Zn4IrCu (I4/mmm)

This crystal was built from Mg4IrCu (I422; itself a constructed crystal) by replacing Mg by Zn.

How was it computed?
Our DFT code relaxed the cell in r2SCAN, with our DFT code's soft PAW datasets, plane waves to 500 eV, Gaussian smearing of 0.1 eV. A copy was also relaxed with PBEsol (our DFT code), the machine-learned potential PET-OMat-S and the hybrid HSE06 (our DFT code).

Computing times, on virtual CPUs of a shared Intel Xeon server
Method | k-points | One run
r2SCAN (our DFT code) | 9×9×9 | 77 s on 1 CPU
PBEsol (our DFT code) | 9×9×9 | 68 s on 1 CPU
LAK (VASP) | 9×9×9 | not given
HSE06 (our DFT code) | 9×9×9 | 80 s on 8 CPUs
PET-OMat-S | n/a | under 1 s on 1 CPU
One run is the wall time to compute the 6-atom cell from scratch, at fixed geometry with those k-points, plus any analysis of its bands, orbitals and charges, which differs between methods.

Where are the atoms?
The crystal is tetragonal (I4/mmm). Its primitive cell in extended XYZ format, in Å:
6
Lattice="-3.0434 3.0434 2.6383 3.0434 -3.0434 2.6383 3.0434 3.0434 -2.6383" pbc="T T T"
Zn 1.522 -1.522 1.319
Zn 1.522 1.522 1.319
Zn -1.522 1.522 1.319
Zn 1.522 1.522 -1.319
Cu 0 0 2.638
Ir 0 0 0

What does the calculation predict?
Formation energy (eV/atom): r2SCAN gives −0.244, PBEsol gives −0.169, PET-OMat-S gives −0.207, HSE06 gives −0.279
Volume per atom (Å³): r2SCAN gives 16.29, PBEsol gives 16.11, PET-OMat-S gives 16.98, HSE06 gives 16.71
Bulk modulus (GPa): PBEsol gives 121, PET-OMat-S gives 99
Shear modulus (GPa): PBEsol gives 56, PET-OMat-S gives 46
Highest TO phonon at Γ (cm⁻¹): r2SCAN gives 280, PBEsol gives 284, PET-OMat-S gives 260, HSE06 gives 269

It has no band gap in r2SCAN.

What is known of its stability?
At 0 K, r2SCAN finds no imaginary vibration at the zone centre.